Relaxed point defects in BrICu2 (I-42d)

Each is one defect in a periodic cell, named by the atoms that it adds and removes. Nearby atoms may have rearranged, and its site needn't be the most stable one. Unless it was free, the lattice is the bulk crystal's, which may come from another functional.

One interstitial H atom (Br12Cu24HI12, charge +1), relaxed in r2SCAN+rVV10:
49
Lattice="2.8904 -8.6711 -5.8426 2.8904 8.6711 -5.8426 8.6711 -2.8904 5.8426" pbc="T T T"
H 5.803 -0.002 -9.378
Br 5.788 -2.887 -8.656
I 8.699 -0.069 -8.74
Cu 4.355 -4.334 -7.228
Cu 7.306 -1.585 -7.165
Cu 4.338 1.62 -7.211
I 11.521 -0.062 -5.874
Br 8.639 2.875 -5.866
Br 2.902 -2.895 -5.837
I 5.829 0.045 -5.825
Br 2.921 2.97 -5.779
I 5.62 -5.952 -5.697
Br 8.656 -2.975 -5.719
Cu 4.275 -1.436 -4.416
Cu 3.892 -7.65 -4.3
Cu 7.196 -4.455 -4.348
Cu 13.486 -3.925 -4.259
Cu 9.953 -1.424 -4.314
Cu 7.313 1.493 -4.3
Cu 4.289 4.407 -4.292
Br 2.971 0.064 -2.984
Br 2.894 -5.786 -2.935
Br 8.681 -5.784 -2.901
I 5.778 -2.868 -2.917
I 11.57 -2.819 -2.862
Br 8.692 0.067 -2.845
I 5.798 2.941 -2.806
Cu 10.004 -10.128 -1.674
Cu 1.592 -1.453 -1.728
Cu 7.206 -7.135 -1.474
Cu 4.332 -4.405 -1.474
Cu 7.212 -1.339 -1.469
Cu 10.144 -4.42 -1.45
Cu 4.301 1.399 -1.379
Cu 10.134 1.445 -1.38
Cu 7.315 4.448 -1.36
I 2.87 -2.874 -0.027
I 8.695 -2.868 -0.015
Br 5.847 0.075 0.011
I 8.872 3.081 0.147
Cu 10.212 -7.294 1.389
Cu 7.128 -4.345 1.38
Cu 4.451 -1.408 1.355
Cu 10.22 -1.418 1.443
Cu 7.213 1.581 1.415
I 8.659 -5.835 2.818
Br 5.728 -2.925 2.817
I 8.688 0.057 2.865
Br 8.677 -2.914 5.362

One interstitial H atom (Br12Cu24HI12, charge -1), relaxed in r2SCAN+rVV10:
49
Lattice="2.8904 -8.6711 -5.8426 2.8904 8.6711 -5.8426 8.6711 -2.8904 5.8426" pbc="T T T"
Br 5.796 -2.825 -8.718
I 8.639 0.071 -8.631
Cu 4.348 -4.193 -7.265
Cu 4.407 1.633 -7.345
Cu 7.209 -1.486 -7.2
Br 2.964 -8.624 -5.813
Br 8.623 -2.891 -5.819
I 5.672 -0.002 -5.825
I 5.784 5.779 -5.76
I 5.832 -5.666 -5.749
Br 2.987 -2.884 -5.7
Br 3.102 2.895 -5.723
Cu 10.108 -1.445 -4.522
Cu 7.228 1.545 -4.529
Cu 4.296 -7.18 -4.355
Cu 7.357 -4.305 -4.157
Cu 13.188 -4.144 -4.244
Cu 4.312 4.364 -4.202
Cu 4.274 -1.379 -4.144
Br 8.707 0.087 -3.324
Br 8.791 -5.841 -2.968
Br 2.986 -5.679 -2.893
Br 2.77 0.001 -2.862
I 11.521 -2.773 -2.847
I 5.814 2.831 -2.824
I 5.997 -2.671 -2.715
I 11.453 2.66 -2.67
Cu 10.237 -10.203 -1.519
Cu 7.327 -7.042 -1.47
Cu 10.234 -4.564 -1.518
Cu 4.432 -4.258 -1.462
Cu 1.415 -1.452 -1.472
Cu 4.184 1.361 -1.479
Cu 7.168 4.499 -1.479
Cu 9.763 1.117 -1.139
Cu 7.451 -1.344 -0.918
H 8.613 -0.105 -0.668
I 8.795 -8.641 -0.06
Br 5.788 -5.731 -0.044
Br 5.512 0.053 0.137
I 8.662 3.184 0.13
I 8.795 -3.33 0.237
Cu 9.552 -0.902 0.502
Cu 7.801 0.783 0.522
Cu 10.169 -7.167 1.527
Cu 4.317 -1.454 1.633
Cu 7.057 -4.567 1.698
I 8.781 0.025 2.911
Br 5.802 -2.874 2.951

One interstitial H atom (Br12Cu24HI12, atomic moments summing to 0.9 μB), loosely relaxed in r2SCAN+rVV10:
49
Lattice="2.8904 -8.6711 -5.8426 2.8904 8.6711 -5.8426 8.6711 -2.8904 5.8426" pbc="T T T"
Br 5.793 -2.853 -8.711
I 8.673 0.054 -8.69
Cu 4.432 1.567 -7.347
Cu 4.361 -4.191 -7.222
Cu 7.232 -1.475 -7.247
Br 2.951 -8.623 -5.812
I 5.828 -5.708 -5.765
Br 8.632 -2.877 -5.814
I 5.713 -0.021 -5.81
Br 3.068 2.924 -5.798
I 5.794 5.772 -5.781
Br 2.946 -2.877 -5.71
Cu 10.107 -1.463 -4.478
Cu 7.236 1.505 -4.462
Cu 4.287 -7.179 -4.348
Cu 13.203 -4.193 -4.274
Cu 7.369 -4.333 -4.211
Cu 4.263 -1.393 -4.17
Cu 4.309 4.385 -4.245
Br 8.661 0.002 -3.17
Br 8.788 -5.839 -2.953
Br 2.976 -5.705 -2.881
I 11.555 -2.818 -2.856
Br 2.758 -0.007 -2.89
I 5.944 -2.748 -2.773
I 5.783 2.849 -2.844
I 11.452 2.726 -2.733
Cu 7.309 -7.06 -1.488
Cu 10.224 -4.544 -1.492
Cu 1.415 -1.434 -1.454
Cu 4.179 1.346 -1.496
Cu 7.144 4.51 -1.491
Cu 10.161 -10.2 -1.437
Cu 4.433 -4.304 -1.441
Cu 7.544 -1.179 -1.166
Cu 9.792 1.114 -1.184
H 8.665 -0.01 -0.398
I 8.737 -8.624 -0.006
Br 5.784 -5.78 0
Br 5.614 -0.013 0.017
I 8.705 -3.187 0.12
I 8.683 3.15 0.071
Cu 9.593 -0.881 0.667
Cu 7.757 0.845 0.709
Cu 10.187 -7.187 1.549
Cu 7.075 -4.486 1.645
Cu 4.364 -1.45 1.555
Br 5.794 -2.86 2.951
I 8.748 0.013 2.981
